Relaxed structures from a DFT study of the reaction BH2* → BH* + H* (decomposition of an adsorbed fragment; the group's H moves to a surface Ge atom that is three or more bonds from its site, and its B atom bonds to a surface Ge atom that is bonded to its site) at the two atoms of one dimer (Ge-BH2 and Ge-H) on otherwise clean Si(001)-2×1, with its top layer of Ge

They can include metastable forms and reference structures, such as a clean host or a free molecule. Learned potentials proposed many of the starting structures, and made any amorphous part.

A slab (BGe16H35Si96), relaxed in r2SCAN+rVV10 with the first 64 atoms held:
148
Lattice="15.3748 0 0 0 15.3748 0 0 0 25" pbc="T T F"
H 1.922 0.789 6
H 5.766 0.789 6
H 9.609 0.789 6
H 13.453 0.789 6
H 1.922 3.055 6
H 5.766 3.055 6
H 9.609 3.055 6
H 13.453 3.055 6
H 1.922 4.633 6
H 5.766 4.633 6
H 9.609 4.633 6
H 13.453 4.633 6
H 1.922 6.899 6
H 5.766 6.899 6
H 9.609 6.899 6
H 13.453 6.899 6
H 1.922 8.476 6
H 5.766 8.476 6
H 9.609 8.476 6
H 13.453 8.476 6
H 1.922 10.742 6
H 5.766 10.742 6
H 9.609 10.742 6
H 13.453 10.742 6
H 1.922 12.32 6
H 5.766 12.32 6
H 9.609 12.32 6
H 13.453 12.32 6
H 1.922 14.586 6
H 5.766 14.586 6
H 9.609 14.586 6
H 13.453 14.586 6
Si 1.922 1.922 6.968
Si 5.766 1.922 6.968
Si 9.609 1.922 6.968
Si 13.453 1.922 6.968
Si 1.922 5.766 6.968
Si 5.766 5.766 6.968
Si 9.609 5.766 6.968
Si 13.453 5.766 6.968
Si 1.922 9.609 6.968
Si 5.766 9.609 6.968
Si 9.609 9.609 6.968
Si 13.453 9.609 6.968
Si 1.922 13.453 6.968
Si 5.766 13.453 6.968
Si 9.609 13.453 6.968
Si 13.453 13.453 6.968
Si 0 1.922 8.327
Si 3.844 1.922 8.327
Si 7.687 1.922 8.327
Si 11.531 1.922 8.327
Si 0 5.766 8.327
Si 3.844 5.766 8.327
Si 7.687 5.766 8.327
Si 11.531 5.766 8.327
Si 0 9.609 8.327
Si 3.844 9.609 8.327
Si 7.687 9.609 8.327
Si 11.531 9.609 8.327
Si 0 13.453 8.327
Si 3.844 13.453 8.327
Si 7.687 13.453 8.327
Si 11.531 13.453 8.327
Si 3.859 0 9.687
Si 7.637 0 9.686
Si 11.542 0 9.686
Si 15.323 0 9.684
Si 3.89 3.842 9.682
Si 7.673 3.841 9.68
Si 11.58 3.842 9.684
Si 15.356 3.845 9.686
Si 3.857 7.688 9.686
Si 7.644 7.688 9.682
Si 11.554 7.687 9.679
Si 15.322 7.688 9.687
Si 3.892 11.531 9.684
Si 7.673 11.534 9.68
Si 11.582 11.532 9.684
Si 15.358 11.531 9.685
Si 1.899 0 10.964
Si 9.584 0 10.972
Si 1.942 3.844 10.964
Si 9.627 3.84 10.96
Si 1.899 7.688 10.966
Si 9.597 7.686 10.954
Si 1.944 11.531 10.964
Si 9.627 11.537 10.958
Si 13.428 0.001 11.12
Si 5.788 3.836 11.111
Si 13.472 3.849 11.125
Si 5.748 7.685 11.115
Si 13.43 7.688 11.127
Si 5.791 11.535 11.115
Si 13.475 11.529 11.124
Si 5.744 15.373 11.125
Si 1.922 1.923 12.3
Si 9.612 1.925 12.308
Si 1.919 5.765 12.303
Si 9.642 5.761 12.275
Si 1.923 9.61 12.303
Si 9.654 9.613 12.27
Si 1.923 13.453 12.3
Si 9.613 13.451 12.307
Si 5.768 1.923 12.52
Si 13.453 1.923 12.516
Si 5.755 5.758 12.501
Si 13.434 5.767 12.528
Si 5.759 9.61 12.507
Si 13.44 9.611 12.527
Si 5.77 13.449 12.521
Si 13.455 13.455 12.514
Si 7.775 5.802 13.734
Si 7.79 9.574 13.732
Si 0.073 1.792 13.793
Si 7.763 1.786 13.805
Si 3.77 2.053 13.793
Si 11.463 2.054 13.801
Si 3.769 5.634 13.795
Si 11.423 5.682 13.796
Si 0.066 5.893 13.791
Si 0.069 9.478 13.792
Si 3.772 9.741 13.798
Si 11.43 9.705 13.792
Si 3.772 13.324 13.794
Si 11.464 13.33 13.798
Si 0.075 13.579 13.792
Si 7.766 13.584 13.806
Ge 2.911 0.001 14.602
Ge 10.601 0.004 14.605
Ge 0.93 3.845 14.603
Ge 8.682 3.802 14.627
Ge 2.912 7.687 14.603
Ge 0.932 11.527 14.603
Ge 8.694 11.573 14.634
Ge 10.923 7.698 14.983
Ge 8.41 7.677 15.07
Ge 8.218 -0.001 15.413
Ge 3.315 3.843 15.41
Ge 11.057 3.864 15.405
Ge 0.529 7.685 15.404
Ge 3.317 11.534 15.41
Ge 11.069 11.521 15.403
Ge 0.528 15.373 15.407
H 11.431 7.697 16.435
B 7.62 7.876 16.924
H 6.884 7.055 17.377
H 7.903 8.85 17.551

A slab (BGe16H35Si96), relaxed in r2SCAN+rVV10 with the first 64 atoms held:
148
Lattice="15.3748 0 0 0 15.3748 0 0 0 25" pbc="T T F"
H 1.922 0.789 6
H 5.766 0.789 6
H 9.609 0.789 6
H 13.453 0.789 6
H 1.922 3.055 6
H 5.766 3.055 6
H 9.609 3.055 6
H 13.453 3.055 6
H 1.922 4.633 6
H 5.766 4.633 6
H 9.609 4.633 6
H 13.453 4.633 6
H 1.922 6.899 6
H 5.766 6.899 6
H 9.609 6.899 6
H 13.453 6.899 6
H 1.922 8.476 6
H 5.766 8.476 6
H 9.609 8.476 6
H 13.453 8.476 6
H 1.922 10.742 6
H 5.766 10.742 6
H 9.609 10.742 6
H 13.453 10.742 6
H 1.922 12.32 6
H 5.766 12.32 6
H 9.609 12.32 6
H 13.453 12.32 6
H 1.922 14.586 6
H 5.766 14.586 6
H 9.609 14.586 6
H 13.453 14.586 6
Si 1.922 1.922 6.968
Si 5.766 1.922 6.968
Si 9.609 1.922 6.968
Si 13.453 1.922 6.968
Si 1.922 5.766 6.968
Si 5.766 5.766 6.968
Si 9.609 5.766 6.968
Si 13.453 5.766 6.968
Si 1.922 9.609 6.968
Si 5.766 9.609 6.968
Si 9.609 9.609 6.968
Si 13.453 9.609 6.968
Si 1.922 13.453 6.968
Si 5.766 13.453 6.968
Si 9.609 13.453 6.968
Si 13.453 13.453 6.968
Si 0 1.922 8.327
Si 3.844 1.922 8.327
Si 7.687 1.922 8.327
Si 11.531 1.922 8.327
Si 0 5.766 8.327
Si 3.844 5.766 8.327
Si 7.687 5.766 8.327
Si 11.531 5.766 8.327
Si 0 9.609 8.327
Si 3.844 9.609 8.327
Si 7.687 9.609 8.327
Si 11.531 9.609 8.327
Si 0 13.453 8.327
Si 3.844 13.453 8.327
Si 7.687 13.453 8.327
Si 11.531 13.453 8.327
Si 3.897 0 9.685
Si 7.679 0 9.687
Si 11.584 0 9.686
Si 15.361 0 9.686
Si 3.857 3.842 9.68
Si 7.646 3.845 9.691
Si 11.539 3.845 9.689
Si 15.329 3.84 9.677
Si 3.891 7.687 9.681
Si 7.665 7.687 9.677
Si 11.576 7.687 9.684
Si 15.359 7.687 9.682
Si 3.857 11.533 9.68
Si 7.646 11.53 9.691
Si 11.539 11.529 9.688
Si 15.329 11.535 9.677
Si 1.947 0 10.963
Si 9.638 -0.001 10.97
Si 1.9 3.842 10.96
Si 9.589 3.861 10.993
Si 1.942 7.688 10.961
Si 9.618 7.687 10.956
Si 1.9 11.534 10.961
Si 9.59 11.512 10.993
Si 5.793 0 11.121
Si 13.477 0 11.124
Si 5.74 3.838 11.111
Si 13.436 3.831 11.102
Si 5.784 7.688 11.114
Si 13.472 7.688 11.115
Si 5.739 11.538 11.111
Si 13.435 11.544 11.103
Si 1.922 1.922 12.3
Si 9.608 1.923 12.314
Si 1.92 5.764 12.295
Si 9.586 5.801 12.325
Si 1.921 9.611 12.295
Si 9.586 9.573 12.325
Si 9.607 13.449 12.312
Si 1.923 13.453 12.3
Si 5.765 1.922 12.515
Si 13.452 1.923 12.519
Si 13.471 5.748 12.487
Si 5.762 5.756 12.497
Si 5.762 9.62 12.496
Si 13.471 9.627 12.488
Si 5.766 13.454 12.516
Si 13.451 13.452 12.52
Si 3.771 1.794 13.792
Si 11.46 1.788 13.808
Si 0.074 2.05 13.793
Si 7.756 2.051 13.803
Si 0.076 5.63 13.789
Si 7.737 5.67 13.8
Si 11.48 5.815 13.752
Si 3.772 5.893 13.778
Si 3.772 9.484 13.778
Si 11.479 9.562 13.752
Si 0.076 9.741 13.788
Si 7.736 9.707 13.8
Si 0.074 13.322 13.793
Si 7.757 13.326 13.801
Si 3.771 13.583 13.793
Si 11.458 13.589 13.807
Ge 8.616 0.002 14.61
Ge 2.909 3.846 14.599
Ge 10.549 3.809 14.626
Ge 0.933 7.686 14.595
Ge 2.912 11.531 14.601
Ge 10.547 11.569 14.625
Ge 0.936 15.373 14.602
Ge 8.157 7.689 14.98
Ge 11.226 7.689 15.218
Ge 3.318 0.002 15.406
Ge 11.002 0.001 15.417
Ge 0.527 3.843 15.407
Ge 8.175 3.858 15.405
Ge 3.322 7.689 15.391
Ge 0.528 11.529 15.407
Ge 8.173 11.52 15.406
H 12.472 7.689 16.134
B 9.493 7.685 16.468
H 9.573 6.645 17.063
H 9.573 8.723 17.068

A slab (BGe16H37Si96), relaxed in r2SCAN+rVV10 with the first 64 atoms held:
150
Lattice="15.3748 0 0 0 15.3748 0 0 0 25" pbc="T T F"
H 1.922 0.789 6
H 5.766 0.789 6
H 9.609 0.789 6
H 13.453 0.789 6
H 1.922 3.055 6
H 5.766 3.055 6
H 9.609 3.055 6
H 13.453 3.055 6
H 1.922 4.633 6
H 5.766 4.633 6
H 9.609 4.633 6
H 13.453 4.633 6
H 1.922 6.899 6
H 5.766 6.899 6
H 9.609 6.899 6
H 13.453 6.899 6
H 1.922 8.476 6
H 5.766 8.476 6
H 9.609 8.476 6
H 13.453 8.476 6
H 1.922 10.742 6
H 5.766 10.742 6
H 9.609 10.742 6
H 13.453 10.742 6
H 1.922 12.32 6
H 5.766 12.32 6
H 9.609 12.32 6
H 13.453 12.32 6
H 1.922 14.586 6
H 5.766 14.586 6
H 9.609 14.586 6
H 13.453 14.586 6
Si 1.922 1.922 6.968
Si 5.766 1.922 6.968
Si 9.609 1.922 6.968
Si 13.453 1.922 6.968
Si 1.922 5.766 6.968
Si 5.766 5.766 6.968
Si 9.609 5.766 6.968
Si 13.453 5.766 6.968
Si 1.922 9.609 6.968
Si 5.766 9.609 6.968
Si 9.609 9.609 6.968
Si 13.453 9.609 6.968
Si 1.922 13.453 6.968
Si 5.766 13.453 6.968
Si 9.609 13.453 6.968
Si 13.453 13.453 6.968
Si 0 1.922 8.327
Si 3.844 1.922 8.327
Si 7.687 1.922 8.327
Si 11.531 1.922 8.327
Si 0 5.766 8.327
Si 3.844 5.766 8.327
Si 7.687 5.766 8.327
Si 11.531 5.766 8.327
Si 0 9.609 8.327
Si 3.844 9.609 8.327
Si 7.687 9.609 8.327
Si 11.531 9.609 8.327
Si 0 13.453 8.327
Si 3.844 13.453 8.327
Si 7.687 13.453 8.327
Si 11.531 13.453 8.327
Si 11.58 -0.001 9.686
Si 15.355 0 9.688
Si 3.857 3.842 9.682
Si 7.655 3.848 9.692
Si 11.542 3.846 9.686
Si 15.33 3.841 9.679
Si 3.89 7.688 9.681
Si 7.661 7.688 9.676
Si 11.578 7.687 9.681
Si 15.36 7.687 9.683
Si 3.859 11.533 9.683
Si 7.647 11.529 9.694
Si 11.534 11.531 9.69
Si 15.332 11.535 9.677
Si 3.891 15.373 9.682
Si 7.675 15.371 9.682
Si 9.619 7.683 10.944
Si 1.942 0 10.963
Si 1.901 3.843 10.965
Si 9.6 3.873 10.996
Si 1.943 7.688 10.964
Si 1.902 11.531 10.964
Si 9.588 11.508 11.002
Si 9.629 15.372 10.966
Si 13.471 0.005 11.128
Si 5.747 3.839 11.107
Si 13.436 3.829 11.105
Si 5.78 7.692 11.116
Si 13.473 7.685 11.114
Si 5.742 11.535 11.116
Si 13.435 11.548 11.098
Si 5.788 15.367 11.113
Si 1.92 1.921 12.301
Si 9.645 1.922 12.283
Si 1.924 5.766 12.301
Si 9.61 5.817 12.325
Si 1.924 9.61 12.301
Si 9.572 9.557 12.32
Si 1.922 13.453 12.299
Si 9.61 13.451 12.32
Si 5.753 1.915 12.5
Si 13.436 1.923 12.529
Si 13.467 5.748 12.49
Si 5.754 5.755 12.496
Si 5.766 9.621 12.509
Si 13.479 9.631 12.477
Si 5.766 13.454 12.52
Si 13.452 13.453 12.52
Si 7.772 1.948 13.737
Si 11.476 9.575 13.72
Si 3.768 1.792 13.793
Si 11.428 1.841 13.8
Si 0.068 2.052 13.79
Si 0.071 5.631 13.787
Si 7.753 5.786 13.755
Si 11.472 5.779 13.752
Si 3.773 5.898 13.792
Si 3.775 9.481 13.79
Si 0.073 9.742 13.788
Si 7.754 9.671 13.793
Si 0.075 13.323 13.793
Si 7.756 13.318 13.815
Si 3.768 13.583 13.793
Si 11.464 13.595 13.817
Ge 0.933 0.003 14.602
Ge 2.911 3.847 14.6
Ge 0.921 7.685 14.595
Ge 2.91 11.529 14.602
Ge 10.543 11.573 14.623
Ge 8.683 15.33 14.638
Ge 10.892 3.831 15.005
Ge 8.395 3.861 15.02
Ge 7.832 7.708 15.17
Ge 11.354 7.69 15.187
Ge 3.316 0 15.407
Ge 11.062 0.03 15.412
Ge 0.528 3.843 15.404
Ge 3.309 7.691 15.405
Ge 0.527 11.531 15.407
Ge 8.163 11.494 15.386
H 6.58 7.695 16.067
H 12.616 7.722 16.067
B 9.586 7.726 16.193
H 7.818 3.823 16.443
H 11.413 3.856 16.45
H 9.596 7.777 17.385

A slab (BGe16H35Si96), relaxed in r2SCAN+rVV10 with the first 64 atoms held:
148
Lattice="15.3748 0 0 0 15.3748 0 0 0 25" pbc="T T F"
H 1.922 0.789 6
H 5.766 0.789 6
H 9.609 0.789 6
H 13.453 0.789 6
H 1.922 3.055 6
H 5.766 3.055 6
H 9.609 3.055 6
H 13.453 3.055 6
H 1.922 4.633 6
H 5.766 4.633 6
H 9.609 4.633 6
H 13.453 4.633 6
H 1.922 6.899 6
H 5.766 6.899 6
H 9.609 6.899 6
H 13.453 6.899 6
H 1.922 8.476 6
H 5.766 8.476 6
H 9.609 8.476 6
H 13.453 8.476 6
H 1.922 10.742 6
H 5.766 10.742 6
H 9.609 10.742 6
H 13.453 10.742 6
H 1.922 12.32 6
H 5.766 12.32 6
H 9.609 12.32 6
H 13.453 12.32 6
H 1.922 14.586 6
H 5.766 14.586 6
H 9.609 14.586 6
H 13.453 14.586 6
Si 1.922 1.922 6.968
Si 5.766 1.922 6.968
Si 9.609 1.922 6.968
Si 13.453 1.922 6.968
Si 1.922 5.766 6.968
Si 5.766 5.766 6.968
Si 9.609 5.766 6.968
Si 13.453 5.766 6.968
Si 1.922 9.609 6.968
Si 5.766 9.609 6.968
Si 9.609 9.609 6.968
Si 13.453 9.609 6.968
Si 1.922 13.453 6.968
Si 5.766 13.453 6.968
Si 9.609 13.453 6.968
Si 13.453 13.453 6.968
Si 0 1.922 8.327
Si 3.844 1.922 8.327
Si 7.687 1.922 8.327
Si 11.531 1.922 8.327
Si 0 5.766 8.327
Si 3.844 5.766 8.327
Si 7.687 5.766 8.327
Si 11.531 5.766 8.327
Si 0 9.609 8.327
Si 3.844 9.609 8.327
Si 7.687 9.609 8.327
Si 11.531 9.609 8.327
Si 0 13.453 8.327
Si 3.844 13.453 8.327
Si 7.687 13.453 8.327
Si 11.531 13.453 8.327
Si 3.891 -0.001 9.681
Si 11.58 -0.001 9.685
Si 15.357 -0.001 9.686
Si 3.859 3.843 9.681
Si 7.658 3.848 9.694
Si 11.544 3.846 9.686
Si 15.332 3.84 9.678
Si 3.889 7.688 9.681
Si 7.663 7.687 9.68
Si 11.568 7.686 9.689
Si 15.358 7.688 9.682
Si 3.856 11.535 9.679
Si 7.649 11.529 9.693
Si 11.537 11.53 9.687
Si 15.331 11.535 9.676
Si 7.676 15.372 9.683
Si 1.943 0 10.962
Si 1.903 3.843 10.963
Si 9.603 3.865 11
Si 1.94 7.689 10.962
Si 9.61 7.677 10.97
Si 1.9 11.533 10.963
Si 9.593 11.502 10.999
Si 9.63 15.37 10.967
Si 13.473 0.001 11.125
Si 5.748 3.843 11.107
Si 13.44 3.826 11.104
Si 5.78 7.697 11.115
Si 13.472 7.685 11.112
Si 5.738 11.544 11.106
Si 13.435 11.547 11.097
Si 5.787 15.372 11.11
Si 1.921 1.921 12.3
Si 9.652 1.919 12.294
Si 1.925 5.767 12.297
Si 1.918 9.611 12.297
Si 9.567 9.563 12.334
Si 9.61 13.445 12.312
Si 1.921 13.454 12.299
Si 9.625 5.796 12.35
Si 5.75 1.92 12.497
Si 13.442 1.917 12.525
Si 13.476 5.748 12.484
Si 5.75 5.76 12.496
Si 5.749 9.634 12.496
Si 13.476 9.63 12.476
Si 5.763 13.459 12.515
Si 13.451 13.451 12.518
Si 7.761 1.964 13.742
Si 11.478 9.563 13.733
Si 3.768 1.794 13.793
Si 11.443 1.821 13.8
Si 0.07 2.051 13.788
Si 0.077 5.632 13.784
Si 7.737 5.766 13.769
Si 11.497 5.765 13.767
Si 3.771 5.901 13.79
Si 3.767 9.486 13.784
Si 0.071 9.742 13.788
Si 7.722 9.726 13.795
Si 0.073 13.324 13.792
Si 7.756 13.33 13.801
Si 3.768 13.586 13.793
Si 11.461 13.586 13.812
Ge 0.933 0.002 14.601
Ge 2.911 3.849 14.6
Ge 0.927 7.687 14.598
Ge 2.905 11.534 14.6
Ge 10.542 11.566 14.628
Ge 8.676 15.344 14.625
Ge 10.929 3.811 15.008
Ge 8.416 3.856 15.03
Ge 7.938 7.738 15.07
Ge 11.412 7.652 15.207
Ge 3.316 0.002 15.407
Ge 11.055 0.015 15.412
Ge 0.528 3.843 15.401
Ge 3.321 7.696 15.403
Ge 0.523 11.531 15.405
Ge 8.16 11.529 15.401
H 12.685 7.745 16.072
B 9.637 8.108 16.077
H 11.445 3.834 16.454
H 9.642 8.809 17.044

A slab (BGe16H35Si96), relaxed in r2SCAN+rVV10 with the first 64 atoms held:
148
Lattice="15.3748 0 0 0 15.3748 0 0 0 25" pbc="T T F"
H 1.922 0.789 6
H 5.766 0.789 6
H 9.609 0.789 6
H 13.453 0.789 6
H 1.922 3.055 6
H 5.766 3.055 6
H 9.609 3.055 6
H 13.453 3.055 6
H 1.922 4.633 6
H 5.766 4.633 6
H 9.609 4.633 6
H 13.453 4.633 6
H 1.922 6.899 6
H 5.766 6.899 6
H 9.609 6.899 6
H 13.453 6.899 6
H 1.922 8.476 6
H 5.766 8.476 6
H 9.609 8.476 6
H 13.453 8.476 6
H 1.922 10.742 6
H 5.766 10.742 6
H 9.609 10.742 6
H 13.453 10.742 6
H 1.922 12.32 6
H 5.766 12.32 6
H 9.609 12.32 6
H 13.453 12.32 6
H 1.922 14.586 6
H 5.766 14.586 6
H 9.609 14.586 6
H 13.453 14.586 6
Si 1.922 1.922 6.968
Si 5.766 1.922 6.968
Si 9.609 1.922 6.968
Si 13.453 1.922 6.968
Si 1.922 5.766 6.968
Si 5.766 5.766 6.968
Si 9.609 5.766 6.968
Si 13.453 5.766 6.968
Si 1.922 9.609 6.968
Si 5.766 9.609 6.968
Si 9.609 9.609 6.968
Si 13.453 9.609 6.968
Si 1.922 13.453 6.968
Si 5.766 13.453 6.968
Si 9.609 13.453 6.968
Si 13.453 13.453 6.968
Si 0 1.922 8.327
Si 3.844 1.922 8.327
Si 7.687 1.922 8.327
Si 11.531 1.922 8.327
Si 0 5.766 8.327
Si 3.844 5.766 8.327
Si 7.687 5.766 8.327
Si 11.531 5.766 8.327
Si 0 9.609 8.327
Si 3.844 9.609 8.327
Si 7.687 9.609 8.327
Si 11.531 9.609 8.327
Si 0 13.453 8.327
Si 3.844 13.453 8.327
Si 7.687 13.453 8.327
Si 11.531 13.453 8.327
Si 3.899 0 9.687
Si 11.58 -0.001 9.689
Si 15.358 0.001 9.689
Si 3.852 3.84 9.678
Si 7.652 3.849 9.697
Si 11.535 3.849 9.697
Si 15.327 3.84 9.677
Si 3.888 7.687 9.679
Si 7.661 7.687 9.673
Si 11.574 7.686 9.683
Si 15.358 7.687 9.679
Si 3.855 11.535 9.675
Si 7.649 11.528 9.691
Si 11.542 11.527 9.687
Si 15.334 11.536 9.673
Si 7.681 15.371 9.688
Si 1.947 0.002 10.963
Si 9.634 0.006 10.977
Si 1.897 3.839 10.962
Si 9.588 3.858 11.018
Si 1.939 7.686 10.959
Si 9.611 7.667 10.951
Si 1.903 11.536 10.96
Si 9.594 11.514 10.996
Si 5.797 0.004 11.123
Si 13.474 0.012 11.129
Si 5.736 3.824 11.101
Si 13.437 3.823 11.105
Si 5.782 7.683 11.108
Si 13.474 7.68 11.11
Si 5.737 11.551 11.101
Si 13.442 11.555 11.095
Si 1.923 1.921 12.306
Si 9.633 1.916 12.324
Si 1.923 5.764 12.294
Si 1.923 9.611 12.289
Si 9.601 9.551 12.312
Si 9.613 13.447 12.318
Si 1.926 13.455 12.3
Si 9.621 5.818 12.358
Si 5.785 1.92 12.523
Si 13.426 1.925 12.54
Si 5.75 5.743 12.479
Si 13.471 5.744 12.485
Si 5.736 9.628 12.471
Si 13.495 9.632 12.463
Si 5.772 13.458 12.52
Si 13.457 13.459 12.516
Si 11.501 9.59 13.714
Si 3.781 1.795 13.79
Si 11.425 1.876 13.82
Si 0.065 2.055 13.791
Si 7.779 2.072 13.808
Si 0.075 5.626 13.785
Si 7.72 5.554 13.777
Si 11.491 5.732 13.767
Si 3.772 5.887 13.777
Si 3.766 9.488 13.778
Si 0.084 9.744 13.786
Si 7.717 9.772 13.753
Si 0.079 13.329 13.791
Si 7.768 13.349 13.807
Si 3.775 13.589 13.794
Si 11.473 13.621 13.814
Ge 0.935 0.009 14.601
Ge 8.649 0.026 14.613
Ge 2.912 3.84 14.602
Ge 0.933 7.681 14.587
Ge 2.91 11.539 14.599
Ge 10.572 11.596 14.613
Ge 8.124 7.667 14.733
Ge 10.804 3.833 15.049
Ge 11.453 7.681 15.162
Ge 3.319 0.007 15.405
Ge 11.029 0.045 15.398
Ge 0.529 3.842 15.407
Ge 8.251 3.838 15.437
Ge 3.325 7.687 15.388
Ge 0.528 11.534 15.405
Ge 8.188 11.531 15.402
B 9.626 7.73 16.048
H 12.663 7.735 16.112
H 11.509 3.865 16.42
H 9.481 7.796 17.229

A slab (BGe16H35Si96), relaxed in r2SCAN+rVV10 with the first 64 atoms held:
148
Lattice="15.3748 0 0 0 15.3748 0 0 0 25" pbc="T T F"
H 1.922 0.789 6
H 5.766 0.789 6
H 9.609 0.789 6
H 13.453 0.789 6
H 1.922 3.055 6
H 5.766 3.055 6
H 9.609 3.055 6
H 13.453 3.055 6
H 1.922 4.633 6
H 5.766 4.633 6
H 9.609 4.633 6
H 13.453 4.633 6
H 1.922 6.899 6
H 5.766 6.899 6
H 9.609 6.899 6
H 13.453 6.899 6
H 1.922 8.476 6
H 5.766 8.476 6
H 9.609 8.476 6
H 13.453 8.476 6
H 1.922 10.742 6
H 5.766 10.742 6
H 9.609 10.742 6
H 13.453 10.742 6
H 1.922 12.32 6
H 5.766 12.32 6
H 9.609 12.32 6
H 13.453 12.32 6
H 1.922 14.586 6
H 5.766 14.586 6
H 9.609 14.586 6
H 13.453 14.586 6
Si 1.922 1.922 6.968
Si 5.766 1.922 6.968
Si 9.609 1.922 6.968
Si 13.453 1.922 6.968
Si 1.922 5.766 6.968
Si 5.766 5.766 6.968
Si 9.609 5.766 6.968
Si 13.453 5.766 6.968
Si 1.922 9.609 6.968
Si 5.766 9.609 6.968
Si 9.609 9.609 6.968
Si 13.453 9.609 6.968
Si 1.922 13.453 6.968
Si 5.766 13.453 6.968
Si 9.609 13.453 6.968
Si 13.453 13.453 6.968
Si 0 1.922 8.327
Si 3.844 1.922 8.327
Si 7.687 1.922 8.327
Si 11.531 1.922 8.327
Si 0 5.766 8.327
Si 3.844 5.766 8.327
Si 7.687 5.766 8.327
Si 11.531 5.766 8.327
Si 0 9.609 8.327
Si 3.844 9.609 8.327
Si 7.687 9.609 8.327
Si 11.531 9.609 8.327
Si 0 13.453 8.327
Si 3.844 13.453 8.327
Si 7.687 13.453 8.327
Si 11.531 13.453 8.327
Si 3.897 -0.001 9.685
Si 11.581 -0.001 9.69
Si 15.355 0.002 9.691
Si 3.853 3.84 9.68
Si 7.656 3.849 9.692
Si 11.545 3.85 9.692
Si 15.328 3.84 9.677
Si 3.884 7.688 9.677
Si 7.663 7.687 9.672
Si 11.575 7.687 9.685
Si 15.354 7.686 9.681
Si 3.856 11.535 9.678
Si 7.649 11.528 9.692
Si 11.54 11.526 9.69
Si 15.334 11.536 9.673
Si 7.684 15.371 9.688
Si 1.946 0.003 10.963
Si 9.637 0.008 10.981
Si 1.898 3.839 10.963
Si 9.594 3.86 11.003
Si 1.937 7.686 10.959
Si 9.612 7.666 10.953
Si 1.903 11.536 10.961
Si 9.59 11.515 11.003
Si 13.472 0.018 11.136
Si 5.743 3.824 11.099
Si 13.443 3.823 11.108
Si 5.78 7.688 11.101
Si 13.471 7.674 11.118
Si 5.74 11.551 11.106
Si 13.442 11.554 11.095
Si 5.795 15.373 11.117
Si 1.921 1.921 12.307
Si 9.669 1.928 12.312
Si 1.92 5.765 12.294
Si 9.666 5.81 12.347
Si 9.607 9.546 12.318
Si 1.922 9.61 12.289
Si 9.619 13.45 12.326
Si 1.925 13.455 12.299
Si 5.773 1.915 12.514
Si 13.41 1.929 12.548
Si 5.734 5.748 12.47
Si 13.454 5.739 12.496
Si 5.736 9.625 12.475
Si 13.495 9.631 12.461
Si 5.774 13.46 12.526
Si 13.459 13.459 12.515
Si 7.731 5.643 13.726
Si 11.506 9.578 13.719
Si 3.777 1.792 13.793
Si 7.792 1.98 13.76
Si 0.059 2.057 13.786
Si 0.069 5.623 13.781
Si 11.491 5.63 13.804
Si 3.767 5.888 13.781
Si 3.765 9.487 13.78
Si 0.082 9.742 13.786
Si 7.718 9.778 13.758
Si 0.079 13.33 13.791
Si 7.769 13.338 13.817
Si 3.773 13.589 13.796
Si 11.48 13.618 13.822
Si 11.423 1.984 13.851
Ge 0.929 0.013 14.601
Ge 2.908 3.838 14.603
Ge 0.928 7.678 14.586
Ge 2.907 11.538 14.597
Ge 10.585 11.588 14.616
Ge 8.708 15.356 14.634
Ge 8.153 7.701 14.771
Ge 8.538 3.835 15.093
Ge 11.477 7.644 15.13
Ge 3.313 0.005 15.407
Ge 11.077 0.079 15.375
Ge 0.523 3.842 15.405
Ge 11.084 3.839 15.421
Ge 3.32 7.687 15.391
Ge 0.526 11.534 15.404
Ge 8.198 11.526 15.408
B 9.667 7.679 16.067
H 12.675 7.714 16.096
H 7.724 3.843 16.403
H 9.552 7.661 17.252
